Relaxed point defects in Sr3Sc2O5Te (P4/mmm)

Each is one defect in a periodic cell, named by the atoms that it adds and removes. Nearby atoms may have rearranged, and its site needn't be the most stable one. Unless it was free, the lattice is the bulk crystal's, which may come from another functional.

One O vacancy (O39Sc16Sr24Te8, charge +2), loosely relaxed in r2SCAN:
87
Lattice="-8.2586 -8.2586 0 8.2586 -8.2586 0 0 -8.2586 11.1786" pbc="T T T"
O -1.8 -6.195 0.004
O 1.789 -6.207 0.002
O -1.582 -14.454 0.084
O 1.626 -14.458 0.075
Sr -0.009 -8.262 0.068
Sr -0.009 -4.134 0.07
Sc -2.205 -14.454 1.947
Sc 2.209 -14.456 1.949
Sc 2.047 -10.354 1.96
Sc -6.21 -10.294 1.956
Sc -2.049 -10.348 1.959
Sc 6.211 -10.3 1.955
O -4.113 -6.193 2.032
Sc -2.015 -6.196 1.966
Sc 2.01 -6.198 1.962
O 4.114 -6.194 1.997
O 2.067 -4.117 2.149
O -4.129 -10.325 2.216
O 0.001 -10.282 2.246
O 4.13 -10.326 2.214
O -2.06 -8.274 2.173
O 2.069 -8.277 2.162
O -2.059 -4.118 2.171
O 0.001 -2.106 2.246
O -1.9 -12.459 2.291
O 1.894 -12.463 2.293
O -6.359 -8.189 2.299
O 6.356 -8.192 2.293
O 0 -6.193 2.34
Sr -4.145 -12.361 3.694
Sr 4.147 -12.364 3.699
Sr -4.112 -8.285 3.701
Sr 0 -8.256 3.744
Sr 4.113 -8.287 3.696
Sr 0.001 -4.133 3.743
Sr 0.001 -16.689 3.882
Sr 0 -12.212 3.887
Te -2.044 -14.46 5.474
Te 2.041 -14.458 5.489
Te -2.104 -6.2 5.539
Te 2.112 -6.195 5.521
Te -6.159 -10.356 5.624
Te -2.103 -10.298 5.627
Te 2.106 -10.3 5.625
Te 6.16 -10.345 5.621
Sr 0.002 -20.684 7.421
Sr 0.002 -8.228 7.417
Sr -4.131 -16.492 7.477
Sr 0.002 -16.542 7.478
Sr 4.139 -16.489 7.486
Sr -4.133 -12.418 7.481
Sr 0.001 -12.369 7.477
Sr 4.138 -12.421 7.49
O 0.003 -22.716 8.814
O -0.001 -14.455 8.782
O 0.001 -18.615 8.946
O -6.192 -16.494 8.949
O 0.002 -10.293 8.946
O -2.059 -20.673 8.962
O 2.065 -20.671 8.956
O -4.127 -18.584 9.001
O 4.131 -18.584 9.004
O -2.08 -16.524 8.992
O 2.083 -16.525 8.996
O 6.2 -16.493 8.962
O -2.079 -12.384 8.992
O 2.08 -12.384 9.006
Sc -2.047 -18.618 9.182
Sc 2.05 -18.618 9.181
O -4.125 -14.457 9.158
Sc -2.016 -14.454 9.227
Sc 2.013 -14.455 9.228
O 4.13 -14.456 9.181
Sc -2.047 -10.289 9.179
Sc 2.051 -10.289 9.177
Sc -6.236 -14.454 9.298
Sc 6.245 -14.454 9.312
Sr -3.937 -16.626 11.04
Sr -3.931 -12.283 11.05
Sr 0.012 -20.599 11.104
Sr 3.907 -16.609 11.061
Sr 3.912 -12.293 11.064
Sr 0.009 -8.313 11.1
O -2.078 -18.584 11.171
O 2.083 -18.603 11.171
O -6.166 -18.548 11.167
O -2.075 -10.326 11.167

One O vacancy (O39Sc16Sr24Te8, charge +1, atomic moments summing to 0.4 μB), relaxed in r2SCAN:
87
Lattice="-8.2586 -8.2586 0 8.2586 -8.2586 0 0 -8.2586 11.1786" pbc="T T T"
O -1.64 -14.454 0.047
O 1.665 -14.458 0.046
O -1.834 -6.193 0.004
O 1.843 -6.209 0.003
Sr -0.011 -8.245 0.056
Sr -0.011 -4.152 0.055
Sc -2.117 -14.456 1.947
Sc 2.123 -14.456 1.952
Sc -6.2 -10.302 1.958
Sc -2.057 -10.346 1.964
Sc 2.057 -10.348 1.965
Sc 6.203 -10.304 1.958
Sc -2.039 -6.196 1.968
Sc 2.035 -6.198 1.968
O -4.137 -6.194 2.079
O 4.141 -6.196 2.053
O -4.128 -10.324 2.224
O 0.001 -10.301 2.208
O 4.131 -10.326 2.22
O -2.062 -8.268 2.176
O 2.071 -8.27 2.172
O -2.061 -4.123 2.174
O 2.071 -4.123 2.156
O 0.003 -2.09 2.202
O -1.968 -12.425 2.266
O 1.97 -12.426 2.267
O -6.286 -8.226 2.271
O 6.291 -8.228 2.264
O 0.001 -6.193 2.321
Sr -4.13 -12.383 3.682
Sr 4.134 -12.383 3.687
Sr -4.126 -8.267 3.687
Sr 0 -8.27 3.72
Sr 4.131 -8.27 3.683
Sr 0.001 -4.118 3.719
Sr 0.001 -16.611 3.815
Sr 0.001 -12.302 3.815
Te -2.093 -6.196 5.547
Te 2.099 -6.194 5.535
Te -2.064 -14.455 5.575
Te 2.069 -14.454 5.583
Te -6.176 -10.327 5.605
Te -2.081 -10.322 5.605
Te 2.084 -10.323 5.606
Te 6.179 -10.327 5.604
Sr 0.001 -20.67 7.432
Sr 0.001 -8.237 7.428
Sr -4.133 -16.498 7.48
Sr -0.001 -16.533 7.481
Sr 4.138 -16.499 7.487
Sr -4.136 -12.409 7.482
Sr -0.001 -12.379 7.482
Sr 4.14 -12.41 7.489
O 0.003 -22.713 8.807
O -0.001 -14.456 8.834
O -6.194 -16.501 8.95
O -2.06 -20.664 8.96
O 2.063 -20.663 8.959
O -4.128 -18.581 8.983
O 0 -18.601 8.965
O 4.13 -18.585 8.986
O -2.085 -16.523 9.003
O 2.086 -16.524 9.002
O 6.199 -16.501 8.957
O -2.085 -12.384 9
O 2.086 -12.384 9.013
O 0.002 -10.306 8.96
Sc -2.052 -18.608 9.192
Sc 2.053 -18.607 9.191
O -4.136 -14.455 9.157
Sc -2.033 -14.455 9.22
Sc 2.028 -14.455 9.219
O 4.138 -14.456 9.173
Sc -2.053 -10.298 9.186
Sc 2.054 -10.298 9.184
Sc -6.235 -14.454 9.271
Sc 6.24 -14.454 9.276
Sr 0.005 -20.626 11.13
Sr -3.987 -16.62 11.079
Sr 3.953 -16.589 11.093
Sr -3.978 -12.293 11.083
Sr 3.96 -12.315 11.094
Sr 0.002 -8.285 11.125
O -6.137 -18.558 11.166
O -2.105 -18.579 11.172
O 2.11 -18.591 11.172
O 6.16 -18.592 11.166

One Te vacancy (O40Sc16Sr24Te7, charge +2), loosely relaxed in r2SCAN:
87
Lattice="-8.2586 -8.2586 0 8.2586 -8.2586 0 0 -8.2586 11.1786" pbc="T T T"
O 2.081 -6.221 0.037
Sr -4.093 -12.361 0.142
Sr -0.023 -8.289 0.145
Sr 4.154 -8.284 0.146
Sr -0.031 -4.101 0.145
Sc 2.07 -14.462 1.894
Sc -2.038 -14.456 1.962
Sc 2.066 -10.351 1.961
Sc -6.193 -10.3 1.961
Sc -2.062 -10.324 1.953
Sc 6.194 -10.326 1.953
Sc -2.093 -6.196 1.963
Sc 2.067 -6.2 2.008
O -2.089 -12.389 2.192
O -4.125 -10.358 2.182
O 0 -10.298 2.196
O 4.133 -10.294 2.188
O -2.031 -8.264 2.189
O 2.067 -8.273 2.25
O 6.166 -8.264 2.189
O -0.009 -6.196 2.226
O 4.141 -6.197 2.243
O -2.035 -4.13 2.198
O 2.068 -4.123 2.23
O -0.001 -2.096 2.194
O 0.022 -14.457 2.294
O 2.069 -12.411 2.289
O -6.19 -8.246 2.321
O -4.146 -6.198 2.322
Sr -0.044 -16.563 3.642
Sr -0.041 -12.349 3.638
Sr 4.176 -12.345 3.641
Sr -4.08 -8.309 3.642
Sr -4.117 -12.384 3.724
Sr -0.006 -8.267 3.726
Sr 4.138 -8.267 3.729
Sr -0.004 -4.127 3.722
Te 2.066 -18.396 5.578
Te -1.864 -14.448 5.58
Te 6.007 -14.443 5.585
Te 2.066 -10.526 5.588
Te -2.064 -10.334 5.581
Te 6.198 -10.336 5.58
Te 2.065 -6.195 5.579
Sr -0.003 -20.647 7.441
Sr -4.121 -16.53 7.439
Sr -4.124 -12.388 7.438
Sr -0.005 -8.27 7.439
Sr -0.043 -16.561 7.521
Sr 4.175 -16.566 7.523
Sr -0.042 -12.354 7.524
Sr 4.173 -12.35 7.526
O 2.065 -16.502 8.848
O -0.008 -22.719 8.941
O 2.066 -20.641 8.944
O -6.192 -16.532 8.915
O -4.118 -14.459 8.916
O 0.019 -14.459 8.872
O 4.112 -14.458 8.851
O 2.063 -12.412 8.866
O -2.032 -20.649 8.969
O -4.127 -18.561 8.981
O -0.001 -18.616 8.967
O 4.132 -18.617 8.975
O -2.092 -16.524 8.975
O 6.224 -16.525 8.975
O -2.094 -12.39 8.965
O -0.002 -10.3 8.969
Sc -2.066 -18.584 9.206
Sc 2.066 -18.556 9.198
Sc -6.191 -14.458 9.158
Sc -2.039 -14.457 9.198
Sc 6.167 -14.457 9.199
Sc 2.065 -10.352 9.2
Sc -2.064 -10.329 9.207
Sc 2.069 -14.46 9.268
Sr -0.045 -20.596 11.02
Sr -4.124 -16.531 11.018
Sr -4.104 -12.364 11.018
Sr -0.029 -8.293 11.019
O -6.146 -14.504 11.127
O -2.038 -18.611 11.169
O 2.056 -18.558 11.169
O -2.083 -14.443 11.17
O 6.175 -14.448 11.17
O -2.055 -10.337 11.169
O 2.054 -10.309 11.17

One Te vacancy (O40Sc16Sr24Te7, charge -2, atomic moments summing to 0.8 μB), relaxed in r2SCAN:
87
Lattice="-8.2586 -8.2586 0 8.2586 -8.2586 0 0 -8.2586 11.1786" pbc="T T T"
O -6.187 -10.051 0.001
O 2.257 -6.422 0.034
Sr -4.212 -4.324 0.018
Sr -0.025 -12.448 0.058
Sr -8.211 -8.31 0.099
Sr -4.106 -8.262 0.074
O -0.025 -14.463 1.825
O 2.063 -12.367 1.868
Sc 2.077 -10.285 1.929
Sc 6.176 -10.307 1.946
Sc -2.094 -6.198 1.944
Sc -2.117 -14.474 1.95
Sc 2.069 -14.48 1.962
Sc -6.184 -10.307 1.964
Sc -2.072 -10.347 1.958
O 0 -6.2 1.997
Sc 2.121 -6.238 1.98
O 2.047 -4.138 2.067
O -2.058 -12.411 2.245
O -0.002 -10.337 2.162
O -2.089 -8.273 2.179
O -2.072 -4.121 2.168
O -0.004 -2.048 2.172
O -4.135 -10.317 2.26
O 4.123 -10.319 2.262
O -6.207 -8.266 2.263
O 6.204 -8.251 2.292
O -4.131 -6.187 2.277
O 2.037 -8.258 2.389
O 4.125 -6.198 2.406
Sr -0.02 -4.118 3.645
Sr 0.027 -16.474 3.718
Sr -4.12 -12.372 3.711
Sr 0.046 -12.442 3.655
Sr 4.084 -12.416 3.681
Sr -0.041 -8.281 3.685
Sr -4.165 -8.222 3.725
Sr 4.142 -8.286 3.75
Te -2.043 -18.606 5.594
Te 2.034 -18.544 5.583
Te -1.931 -14.434 5.614
Te 6.165 -14.431 5.561
Te 2.034 -10.452 5.581
Te -2.054 -10.338 5.574
Te 2.033 -6.166 5.583
Sr -4.095 -16.539 7.432
Sr 4.098 -16.484 7.41
Sr 4.094 -12.427 7.448
Sr 0.007 -20.647 7.516
Sr 0.024 -16.482 7.493
Sr -4.107 -12.359 7.474
Sr 0.044 -12.433 7.536
Sr -0.016 -8.27 7.461
O -6.18 -16.518 8.773
O -4.125 -14.443 8.776
O -2.071 -20.662 8.93
O -4.129 -18.604 8.919
O 4.135 -18.551 8.931
O 2.065 -16.521 8.892
O 6.176 -16.509 8.88
O 4.135 -14.454 8.893
O 0.003 -18.593 8.989
O -2.07 -16.53 8.976
O -2.065 -12.382 8.995
O 0.009 -10.315 8.963
O 0.011 -22.715 9.118
O 2.095 -20.651 9.11
Sc -2.064 -18.594 9.211
Sc 2.077 -18.565 9.216
Sc -6.152 -14.502 9.197
Sc -2.098 -14.462 9.231
Sc 2.1 -14.472 9.178
Sc 6.186 -14.468 9.197
Sc -2.055 -10.316 9.214
Sc 2.079 -10.281 9.218
O -0.018 -14.458 9.324
O 2.071 -12.367 9.275
Sr 4.152 -16.534 11.022
O -5.882 -14.66 11.127
Sr 4.161 -12.433 11.062
O -2.171 -18.742 11.173
O 6.181 -18.364 11.17
O 2.098 -18.233 11.163
Sr 0.181 -16.427 11.154
O -2.421 -14.462 11.175
O 5.886 -14.434 11.162
Sr 0.157 -12.499 11.171

One Te vacancy (O40Sc16Sr24Te7, charge +1, atomic moments summing to 0.2 μB), loosely relaxed in r2SCAN:
87
Lattice="-8.2586 -8.2586 0 8.2586 -8.2586 0 0 -8.2586 11.1786" pbc="T T T"
O 2.094 -6.233 0.027
Sr -4.099 -12.372 0.118
Sr -0.009 -8.278 0.117
Sr 4.142 -8.272 0.12
Sr -0.026 -4.107 0.117
Sc 2.07 -14.462 1.922
Sc -2.043 -14.455 1.963
Sc -6.194 -10.302 1.961
Sc -2.062 -10.324 1.959
Sc 2.066 -10.347 1.963
Sc 6.195 -10.326 1.959
Sc -2.088 -6.195 1.962
Sc 2.069 -6.2 1.994
O 0.013 -14.459 2.242
O -2.078 -12.39 2.208
O 2.07 -12.404 2.239
O -4.125 -10.345 2.19
O 0.002 -10.311 2.208
O 4.132 -10.308 2.196
O -2.043 -8.263 2.196
O 2.066 -8.27 2.24
O 6.177 -8.263 2.197
O -0.004 -6.196 2.204
O 4.138 -6.197 2.236
O -2.046 -4.131 2.211
O 2.067 -4.127 2.208
O 0 -2.085 2.206
O -6.187 -8.255 2.279
O -4.136 -6.2 2.276
Sr -0.005 -16.528 3.668
Sr -4.119 -12.38 3.71
Sr -0.002 -12.387 3.664
Sr 4.138 -12.384 3.67
Sr -4.116 -8.272 3.675
Sr -0.008 -8.269 3.712
Sr 4.14 -8.271 3.714
Sr -0.006 -4.124 3.709
Te 2.07 -18.504 5.582
Te -1.97 -14.454 5.582
Te 6.1 -14.462 5.582
Te 2.07 -10.425 5.579
Te -2.063 -10.331 5.582
Te 6.193 -10.324 5.583
Te 2.069 -6.198 5.584
Sr -4.121 -16.533 7.449
Sr -0.005 -20.645 7.458
Sr -0.008 -16.528 7.494
Sr 4.142 -16.53 7.489
Sr -4.122 -12.383 7.452
Sr -0.003 -12.388 7.498
Sr 4.136 -12.386 7.496
Sr -0.008 -8.272 7.451
O -6.192 -16.528 8.923
O 2.066 -16.509 8.885
O -4.122 -14.459 8.926
O 0.012 -14.458 8.922
O 4.12 -14.459 8.89
O -2.082 -12.391 8.95
O 2.066 -12.402 8.92
O -0.005 -22.72 8.963
O -2.046 -20.649 8.955
O 2.067 -20.644 8.966
O -4.128 -18.571 8.969
O 0 -18.605 8.955
O 4.131 -18.604 8.967
O -2.082 -16.522 8.965
O 6.212 -16.523 8.967
O -0.001 -10.31 8.955
Sc -2.065 -18.583 9.201
Sc 2.065 -18.558 9.199
Sc -6.192 -14.458 9.177
Sc -2.045 -14.456 9.198
Sc 2.07 -14.46 9.246
Sc 6.17 -14.456 9.2
Sc -2.064 -10.329 9.201
Sc 2.064 -10.347 9.199
Sr -0.046 -20.599 11.048
Sr -4.14 -16.513 11.043
Sr -4.109 -12.377 11.044
Sr -0.019 -8.287 11.046
O -6.133 -14.519 11.143
O -6.211 -18.553 11.169
O -2.029 -18.622 11.169
O 2.048 -18.548 11.171
O -2.093 -14.434 11.169
O 6.163 -14.44 11.171
O -2.047 -10.345 11.169

One Te vacancy (O40Sc16Sr24Te7, charge -1, atomic moments summing to 0.4 μB), relaxed in r2SCAN:
87
Lattice="-8.2586 -8.2586 0 8.2586 -8.2586 0 0 -8.2586 11.1786" pbc="T T T"
O -6.204 -10.066 0.002
O 2.232 -6.411 0.027
Sr -4.213 -4.322 0.014
Sr -0.018 -12.438 0.07
Sr -8.213 -8.315 0.101
Sr -4.109 -8.258 0.065
Sc -2.115 -14.47 1.939
O -0.024 -14.458 1.874
O 2.066 -12.368 1.904
Sc 2.079 -10.284 1.929
Sc -2.093 -6.198 1.943
Sc 2.073 -14.482 1.969
Sc -6.182 -10.307 1.96
Sc -2.063 -10.348 1.964
Sc 6.186 -10.309 1.954
O 0 -6.199 2.021
Sc 2.123 -6.235 1.982
O 2.047 -4.135 2.075
O -4.131 -10.322 2.244
O 0.005 -10.342 2.197
O 4.127 -10.313 2.245
O -2.083 -8.271 2.179
O -2.066 -4.124 2.188
O 0.004 -2.045 2.209
O -2.048 -12.415 2.26
O -6.204 -8.269 2.267
O 6.212 -8.245 2.288
O -4.126 -6.189 2.276
O 2.041 -8.259 2.378
O 4.13 -6.196 2.4
Sr -0.012 -4.118 3.646
Sr 0.029 -16.479 3.719
Sr -4.118 -12.371 3.708
Sr 0.051 -12.436 3.664
Sr 4.087 -12.408 3.673
Sr -0.032 -8.279 3.685
Sr 4.145 -8.285 3.744
Sr -4.16 -8.231 3.719
Te 6.149 -14.438 5.546
Te 2.042 -18.538 5.584
Te -1.945 -14.437 5.62
Te 2.041 -10.436 5.579
Te -2.053 -10.335 5.576
Te 6.213 -10.346 5.592
Te 2.03 -6.169 5.581
Sr -4.104 -16.54 7.439
Sr 4.097 -16.494 7.412
Sr 4.09 -12.416 7.445
Sr 0.005 -20.649 7.516
Sr 0.019 -16.485 7.496
Sr -4.115 -12.36 7.477
Sr 0.04 -12.428 7.536
Sr -0.019 -8.268 7.464
O -6.186 -16.52 8.784
O -4.128 -14.443 8.788
O -2.079 -20.667 8.909
O -4.133 -18.606 8.935
O 4.131 -18.552 8.944
O 2.061 -16.525 8.891
O 6.17 -16.507 8.882
O 4.135 -14.453 8.872
O 0.009 -10.314 8.937
O 0.004 -18.592 8.953
O -2.075 -16.529 8.977
O -2.068 -12.386 8.977
O 0.002 -22.712 9.093
O 2.087 -20.649 9.1
Sc -2.062 -18.597 9.205
Sc 2.071 -18.565 9.219
Sc -6.162 -14.5 9.196
Sc -2.104 -14.461 9.232
Sc 2.102 -14.473 9.172
Sc 6.176 -14.467 9.203
O 2.065 -12.368 9.245
Sc -2.054 -10.318 9.21
Sc 2.072 -10.281 9.223
O -0.021 -14.458 9.273
Sr 4.149 -16.55 11.039
O -5.902 -14.648 11.134
Sr 4.163 -12.413 11.064
O -2.13 -18.756 11.173
O 6.214 -18.378 11.172
O 2.07 -18.253 11.164
Sr 0.178 -16.424 11.153
O -2.394 -14.452 11.176
O 5.892 -14.426 11.16
Sr 0.159 -12.512 11.168

One Sc vacancy (O40Sc15Sr24Te8, charge -3), loosely relaxed in r2SCAN:
87
Lattice="-8.2586 -8.2586 0 8.2586 -8.2586 0 0 -8.2586 11.1786" pbc="T T T"
O -2.067 -10.333 0.002
O 6.191 -10.322 0.002
Sr 3.828 -12.682 0.242
Sr -4.426 -7.962 0.239
Sr 0.29 -16.225 0.253
Sr 0.288 -12.685 0.253
Sc -6.194 -10.442 1.948
Sc 2.065 -10.208 1.948
Sc -1.947 -6.193 1.947
Sc -2.177 -14.453 1.95
O -0.166 -14.454 1.999
O 2.064 -12.22 1.993
Sc -2.064 -10.323 1.975
Sc 6.196 -10.326 1.975
O -6.19 -8.429 1.99
O -3.96 -6.196 1.983
Sc 2.063 -6.194 1.981
O -2.091 -12.386 2.247
O -4.126 -10.352 2.244
O -0.002 -10.293 2.239
O 4.133 -10.294 2.243
O -2.037 -8.261 2.243
O 6.164 -8.263 2.245
O -2.034 -4.128 2.248
O -0.001 -2.094 2.243
O 2.066 -8.205 2.429
O 0.055 -6.195 2.437
O 4.077 -6.195 2.425
O 2.066 -4.185 2.432
Sr 0.116 -16.403 3.549
Sr 4.014 -12.506 3.546
Sr 0.117 -12.502 3.552
Sr -4.245 -8.141 3.551
Sr -4.121 -12.379 3.775
Sr -0.01 -8.267 3.775
Sr 4.137 -8.269 3.776
Sr -0.007 -4.122 3.777
Te 2.071 -18.571 5.591
Te -2.069 -14.459 5.585
Te 2.074 -14.458 5.553
Te 6.18 -14.459 5.594
Te -2.065 -10.325 5.577
Te 2.07 -10.329 5.589
Te 6.187 -10.319 5.577
Te -6.185 -14.459 5.799
Sr 0.01 -16.516 7.39
Sr 4.122 -16.515 7.386
Sr 0.008 -12.399 7.389
Sr 4.121 -12.4 7.389
Sr -0.016 -20.632 7.562
Sr -4.113 -16.538 7.568
Sr -4.111 -12.372 7.566
Sr -0.017 -8.28 7.563
O 2.065 -16.497 8.815
O 0.024 -14.457 8.812
O 4.106 -14.458 8.82
O 2.064 -12.414 8.816
O -2.119 -20.651 8.924
O -4.129 -18.64 8.925
O 0.001 -18.532 8.93
O 4.13 -18.531 8.927
O -2.01 -16.521 8.927
O 6.139 -16.522 8.926
O -2.01 -12.393 8.927
O 0.002 -10.381 8.929
O -0.042 -22.715 9.057
O 2.066 -20.606 9.062
O -6.195 -16.56 9.064
O -4.088 -14.456 9.072
Sc -2.063 -18.587 9.224
Sc 2.066 -18.525 9.216
Sc -6.196 -14.453 9.15
Sc -2.003 -14.457 9.22
Sc 2.065 -14.456 9.179
Sc 6.136 -14.457 9.216
Sc 2.067 -10.385 9.217
Sc -2.063 -10.329 9.224
Sr -4.028 -20.553 11.102
Sr -0.089 -16.611 11.098
Sr 4.232 -16.619 11.104
O -6.203 -14.453 11.074
Sr -0.085 -12.302 11.093
O 2.071 -18.21 11.16
O -1.676 -14.456 11.162
O 2.047 -14.452 11.168
O 5.832 -14.453 11.161
O 2.069 -10.701 11.161

One interstitial O atom (O41Sc16Sr24Te8, charge -2), loosely relaxed in r2SCAN:
89
Lattice="-8.2586 -8.2586 0 8.2586 -8.2586 0 0 -8.2586 11.1786" pbc="T T T"
O 0.895 -14.546 0.009
O -2.107 -14.274 0.014
Sr -0.108 -12.396 0.024
Sr 4.092 -12.19 0.011
O -2.063 -10.381 0.016
O 2.136 -10.034 0.013
Sr -4.162 -8.539 0.017
Sr -0.124 -8.171 0.003
Sr 4.041 -8.121 0.009
O 1.968 -6.287 0.009
O -4.871 -6.236 0.014
O -1.835 -6.169 0.009
Sr 4.182 -4.291 0.009
Sr -0.116 -4.229 0.019
O -1.992 -2.202 0.013
O 1.943 -2.185 0.013
Sr -0.035 -0.204 0.015
Sc 2.108 -14.482 1.64
Sc -1.991 -14.462 1.993
O 2.077 -12.383 2.005
Sc -6.233 -10.383 1.977
Sc -2.075 -10.351 1.996
Sc 2.046 -10.289 1.958
Sc 6.183 -10.345 1.99
Sc -2.176 -6.207 1.97
Sc 2.007 -6.215 2.017
O -6.185 -8.292 2.098
O 4.12 -6.2 2.118
O -4.155 -10.372 2.19
O -0.006 -10.318 2.243
O 4.122 -10.314 2.237
O -2.105 -8.283 2.189
O 6.207 -8.272 2.155
O -2.053 -12.394 2.279
O 2.056 -8.254 2.335
O -0.057 -6.22 2.276
O 2.025 -4.168 2.271
O -2.095 -4.145 2.259
O -0.021 -2.084 2.3
O -0.01 -14.444 2.492
O -4.131 -6.204 2.576
Sr 0.05 -16.495 3.713
Sr -4.137 -12.424 3.7
Sr 0.06 -12.416 3.718
Sr 4.066 -12.404 3.731
Sr -4.19 -8.269 3.728
Sr -0.048 -8.26 3.732
Sr 4.143 -8.248 3.699
Sr -0.049 -4.166 3.742
Te 2.044 -6.207 5.491
Te -2.074 -14.47 5.557
Te 6.182 -14.459 5.638
Te -6.207 -10.339 5.591
Te -2.075 -10.338 5.587
Te 2.049 -10.334 5.597
Te 6.182 -10.339 5.604
Te 2.052 -14.464 5.711
Sr 0.064 -20.677 7.489
Sr -4.192 -16.529 7.474
Sr -0.048 -16.521 7.465
Sr 4.14 -16.509 7.509
Sr -4.192 -12.407 7.464
Sr -0.049 -12.423 7.46
Sr 4.122 -12.421 7.505
Sr 0.054 -8.24 7.486
O -4.129 -14.465 8.63
O -0.008 -22.708 8.703
O -2.054 -20.649 8.926
O 2.051 -16.511 8.865
O -0.056 -14.481 8.924
O -2.099 -12.4 8.942
O 2.025 -12.427 8.929
O -0.021 -10.344 8.905
O -4.153 -18.63 9.017
O -0.006 -18.575 8.962
O 4.121 -18.576 8.967
O -2.104 -16.539 9.013
O 6.209 -16.528 9.05
O -6.185 -16.551 9.108
O 4.122 -14.457 9.082
O 2.083 -20.639 9.193
Sc -2.073 -18.606 9.216
Sc 2.046 -18.544 9.246
Sc -2.173 -14.462 9.226
Sc 2.009 -14.474 9.18
Sc 6.272 -14.458 9.213
Sc 2.027 -10.385 9.228
Sc -2.075 -10.343 9.216
Sc -6.148 -14.48 9.561

One interstitial Te atom (O40Sc16Sr24Te9, charge -2), relaxed in r2SCAN:
89
Lattice="-8.2586 -8.2586 0 8.2586 -8.2586 0 0 -8.2586 11.1786" pbc="T T T"
Te 0.006 -14.467 0.011
Sr -4.076 -12.427 0.038
Sr 0.013 -11.567 0.014
O 6.078 -10.382 0.01
O 2.204 -10.284 0.015
O -2.127 -10.215 0.01
Sr -0.068 -7.977 0.012
O -2.161 -6.263 0.008
O -5.352 -6.177 0.015
O 2.163 -6.165 0.015
O 5.364 -6.228 0.008
Sr 0.157 -4.399 0.015
O 2.113 -2.259 0.012
Sr 0.015 -0.838 0.009
Sr 4.166 -8.276 0.053
Sc -1.999 -14.472 1.907
Sc 2.024 -14.462 1.902
Sc -6.134 -10.386 2.012
Sc 6.154 -10.382 2.009
Sc -2.105 -10.287 2.011
Sc 2.128 -10.3 2.016
Sc -2.155 -6.199 2.021
O 0.01 -6.21 2.034
Sc 2.177 -6.218 2.033
O -2.055 -12.366 2.188
O 2.065 -12.369 2.234
O 0.013 -10.245 2.16
O -6.195 -8.314 2.186
O 6.205 -8.309 2.222
O 0.006 -2.172 2.16
O -4.121 -10.344 2.32
O 4.141 -10.334 2.343
O -2.089 -8.25 2.278
O 2.128 -8.259 2.267
O -2.105 -4.16 2.273
O 2.106 -4.169 2.282
O 4.181 -6.207 2.444
O -4.159 -6.212 2.452
O -0.001 -14.47 2.851
Sr 0.011 -8.238 3.682
Sr 0.004 -4.181 3.684
Sr 0.009 -16.57 3.754
Sr -4.056 -12.429 3.763
Sr 0.007 -12.369 3.754
Sr 4.077 -12.43 3.767
Sr -4.182 -8.248 3.756
Sr 4.206 -8.248 3.773
Te 2.07 -6.215 5.45
Te -2.047 -6.211 5.455
Te -2.047 -18.597 5.61
Te -6.191 -10.336 5.588
Te -2.047 -10.341 5.589
Te 2.065 -10.337 5.606
Te 2.067 -14.471 5.741
Te -2.048 -14.467 5.752
Sr -4.183 -16.507 7.445
Sr 4.203 -16.507 7.435
Sr -4.185 -12.43 7.436
Sr 4.203 -12.428 7.441
Sr 0.012 -8.311 7.449
Sr 0.012 -20.625 7.451
Sr 0.016 -16.495 7.522
Sr 0.007 -12.439 7.52
O 0.026 -6.21 8.354
O 4.18 -14.465 8.741
O -4.159 -14.475 8.765
O -4.119 -18.598 8.882
O 4.139 -18.598 8.855
O -2.091 -16.51 8.926
O 2.12 -16.513 8.931
O -2.11 -12.416 8.927
O 2.106 -12.427 8.915
O -2.046 -20.625 9.004
O 2.072 -20.623 8.979
O 0.016 -18.504 9.044
O -6.186 -16.573 9.03
O 6.216 -16.563 8.968
O 0.007 -10.432 9.041
Sc -2.101 -18.55 9.188
Sc 2.13 -18.549 9.193
Sc -2.149 -14.456 9.172
O 0.011 -14.466 9.168
Sc 2.182 -14.473 9.177
Sc -2.107 -10.375 9.188
Sc 2.126 -10.391 9.191
Sc -6.242 -14.459 9.297
Sc 6.248 -14.472 9.297
Sr -4.119 -16.46 11.159
Sr -4.139 -12.398 11.171
